Relaxed crystal structures

Cs2TiF6 (Fm-3m), relaxed in PBE0:
{"group": "Fm-3m", "cell": {"a": 9.183}, "sites": [["Cs", "8c", 0.25, 0.25, 0.25], ["Ti", "4a", 0, 0, 0], ["F", "24e", 0.2033, 0, 0]]}

CsCdF3 (Pm-3m), relaxed in PBE0:
{"group": "Pm-3m", "cell": {"a": 4.502}, "sites": [["Cs", "1a", 0, 0, 0], ["Cd", "1b", 0.5, 0.5, 0.5], ["F", "3c", 0, 0.5, 0.5]]}

CsYbF3 (Pm-3m), relaxed in PBE0:
{"group": "Pm-3m", "cell": {"a": 4.646}, "sites": [["Cs", "1a", 0, 0, 0], ["Yb", "1b", 0.5, 0.5, 0.5], ["F", "3c", 0, 0.5, 0.5]]}

CsPbF3 (Pm-3m), relaxed in PBE0:
{"group": "Pm-3m", "cell": {"a": 4.867}, "sites": [["Cs", "1a", 0, 0, 0], ["Pb", "1b", 0.5, 0.5, 0.5], ["F", "3c", 0, 0.5, 0.5]]}

CsZnF3 (Pm-3m), relaxed in PBE0:
{"group": "Pm-3m", "cell": {"a": 4.24}, "sites": [["Cs", "1a", 0, 0, 0], ["Zn", "1b", 0.5, 0.5, 0.5], ["F", "3c", 0, 0.5, 0.5]]}

CsLuF4 (Fd-3m), relaxed in PBE0:
{"group": "Fd-3m", "origin": 2, "cell": {"a": 11.883}, "sites": [["Lu", "16c", 0, 0, 0], ["Cs", "16d", 0.5, 0.5, 0.5], ["F", "48f", 0.3274, 0.125, 0.125], ["F", "8a", 0.125, 0.125, 0.125], ["F", "8b", 0.375, 0.375, 0.375]]}

CsTlF2 (Fd-3m), relaxed in PBE0:
{"group": "Fd-3m", "origin": 2, "cell": {"a": 11.7}, "sites": [["Tl", "16c", 0, 0, 0], ["Cs", "16d", 0.5, 0.5, 0.5], ["F", "32e", 0.2448, 0.2448, 0.2448]]}
